Relaxed point defects in BaBi2O4 (C2/m)

Each is one defect in a periodic cell, named by the atoms that it adds and removes. Nearby atoms may have rearranged, and its site needn't be the most stable one. Unless it was free, the lattice is the bulk crystal's, which may come from another functional.

One interstitial Be atom (Ba8BeBi16O32, charge +2), loosely relaxed in r2SCAN+rVV10:
57
Lattice="0.4876 -8.8505 -6.0565 -0.4876 -8.8505 6.0565 -9.3063 -2.2126 -6.5615" pbc="T T T"
Ba -3.786 -8.806 -7.968
Bi -7.285 -15.498 -7.583
Bi -7.118 -11.027 -7.649
Bi -7.211 -6.675 -7.589
O -5.077 -11.061 -7.475
O -5.168 -6.597 -7.46
O -7.171 -13.278 -6.907
O -7.129 -8.859 -6.866
O -7.406 -4.458 -6.919
O -1.739 -10.977 -5.872
O -7.854 -15.478 -5.48
O -7.609 -11.055 -5.526
O -7.647 -6.66 -5.457
O -7.725 -2.252 -5.474
O -3.504 -8.757 -5.38
O -3.57 -13.387 -5.132
Bi -8.063 -13.191 -4.972
Bi -1.509 -8.839 -5.048
Bi -8.121 -17.794 -4.888
Bi -7.952 -8.882 -4.868
Bi -8.035 -4.462 -4.875
Ba -4.817 -10.996 -4.781
Ba -4.896 -6.687 -4.707
Ba -5.293 -15.393 -4.568
O -6.314 -17.761 -3.894
O -6.298 -4.434 -3.79
O -6.449 -13.172 -3.716
O -6.244 -8.902 -3.718
O -2.678 -15.428 -2.967
O -2.814 -11.009 -2.921
O -2.888 -6.73 -2.548
Ba -4.308 -13.212 -1.843
Bi -1.196 -11.018 -1.675
Ba -4.327 -8.871 -1.654
Ba -4.41 -4.582 -1.737
Bi -0.984 -15.451 -1.635
Bi -1.08 -2.237 -1.594
Bi -7.7 -11.129 -1.55
Bi -1.212 -6.704 -1.37
O -1.355 -17.676 -1.103
O -1.451 -13.269 -1.089
O -5.696 -11.07 -1.143
O -5.767 -6.748 -1.134
O -1.6 -4.403 -1.001
O -8.106 -8.872 -0.911
O -1.491 -8.907 -0.851
O -2.398 -11.16 0.149
O -1.861 -15.484 0.305
O -1.835 -6.504 0.732
O -4.023 -13.393 0.816
Bi -2.007 -13.344 1.034
Bi -2.05 -4.199 1.131
O -3.676 -8.369 1.204
Bi -1.881 -9.485 1.323
Ba -5.389 -11.162 1.442
Be -2.907 -7.045 1.643
O -3.008 -10.835 2.929

One interstitial Be atom (Ba8BeBi16O32), loosely relaxed in r2SCAN+rVV10:
57
Lattice="0.4876 -8.8505 -6.0565 -0.4876 -8.8505 6.0565 -9.3063 -2.2126 -6.5615" pbc="T T T"
Ba -3.872 -8.747 -7.861
Bi -7.175 -15.572 -7.699
Bi -7.177 -11.072 -7.668
Bi -7.253 -6.668 -7.619
O -5.159 -11.078 -7.388
O -5.27 -6.599 -7.207
O -7.338 -13.318 -7.02
O -7.504 -4.398 -7.021
O -7.249 -8.867 -6.913
O -1.645 -10.901 -5.814
O -7.728 -15.496 -5.583
O -7.682 -11.101 -5.54
O -7.802 -6.638 -5.502
O -7.683 -2.201 -5.51
O -3.581 -13.211 -5.356
O -3.607 -8.842 -5.157
Bi -8 -17.689 -4.96
Bi -8.044 -13.31 -4.991
Bi -8.104 -8.898 -4.951
Bi -1.58 -8.699 -5.019
Bi -8.118 -4.407 -4.972
Ba -4.976 -15.529 -4.932
Ba -4.951 -11.081 -4.706
Ba -4.984 -6.649 -4.606
O -6.33 -13.355 -3.875
O -6.406 -4.408 -3.852
O -6.375 -17.662 -3.678
O -6.459 -8.89 -3.706
O -3.207 -15.538 -3.078
O -2.798 -11.165 -2.87
O -2.762 -6.69 -2.613
Ba -4.334 -8.924 -1.86
Ba -4.247 -4.367 -1.933
Ba -4.28 -13.417 -1.83
Bi -1.153 -11.115 -1.629
Bi -7.647 -10.979 -1.567
O -5.623 -6.562 -1.557
Bi -1.108 -2.139 -1.632
Bi -0.719 -15.5 -1.447
O -5.634 -11.206 -1.345
Bi -1.223 -6.705 -1.26
O -1.398 -17.676 -1.063
O -1.448 -13.321 -1.081
O -1.529 -4.378 -0.958
O -1.546 -8.931 -0.878
O -7.245 -8.838 -0.67
O -2.35 -15.512 0.084
O -2.073 -11.266 0.31
O -4.064 -8.962 0.744
O -2.013 -6.581 0.812
O -4.063 -13.305 0.934
Bi -2.035 -13.479 1.031
Bi -2.102 -4.062 1.125
Ba -5.462 -11.072 1.336
Bi -2.135 -9.336 1.254
Be -2.442 -6.674 2.28
O -3.196 -10.845 3.082

One interstitial Be atom (Ba8BeBi16O32, charge +1, atomic moments summing to 0.6 μB), loosely relaxed in r2SCAN+rVV10:
57
Lattice="0.4876 -8.8505 -6.0565 -0.4876 -8.8505 6.0565 -9.3063 -2.2126 -6.5615" pbc="T T T"
Ba -3.781 -8.803 -8.003
Bi -7.139 -11.062 -7.657
Bi -7.303 -15.466 -7.572
Bi -7.235 -6.673 -7.592
O -5.092 -11.046 -7.5
O -5.19 -6.613 -7.438
O -7.135 -13.274 -6.864
O -7.218 -8.868 -6.904
O -7.455 -4.449 -6.927
O -1.713 -10.968 -5.852
O -7.837 -15.473 -5.466
O -7.612 -11.059 -5.537
O -7.677 -6.656 -5.463
O -7.76 -2.24 -5.472
O -3.533 -8.746 -5.402
O -3.571 -13.352 -5.203
Bi -1.543 -8.827 -5.027
Bi -8.119 -17.765 -4.887
Bi -8.061 -13.179 -4.92
Bi -8.007 -8.912 -4.877
Bi -8.07 -4.452 -4.879
Ba -4.83 -10.999 -4.799
Ba -4.95 -6.717 -4.681
Ba -5.236 -15.373 -4.611
O -6.271 -17.747 -3.964
O -6.33 -4.425 -3.794
O -6.385 -13.181 -3.714
O -6.292 -8.939 -3.723
O -2.706 -15.425 -3.005
O -2.836 -10.97 -2.983
O -2.93 -6.746 -2.537
Ba -4.322 -13.212 -1.832
Ba -4.392 -4.566 -1.782
Bi -0.993 -15.496 -1.667
Bi -1.247 -11.034 -1.677
Bi -7.734 -11.112 -1.558
Ba -4.309 -8.9 -1.62
Bi -1.079 -2.211 -1.605
Bi -1.221 -6.714 -1.398
O -5.727 -11.08 -1.159
O -5.774 -6.749 -1.18
O -1.42 -17.669 -1.078
O -1.501 -13.294 -1.15
O -1.588 -4.387 -1.015
O -8.163 -8.855 -0.925
O -1.452 -8.891 -0.894
O -2.657 -11.17 -0.013
O -1.815 -15.472 0.322
O -1.824 -6.498 0.71
O -4.062 -13.456 0.843
Bi -2.034 -13.304 0.972
Bi -2.051 -4.204 1.112
O -3.624 -8.416 1.183
Bi -1.821 -9.588 1.295
Ba -5.381 -11.165 1.413
Be -2.844 -7.112 1.641
O -3.032 -10.878 2.934
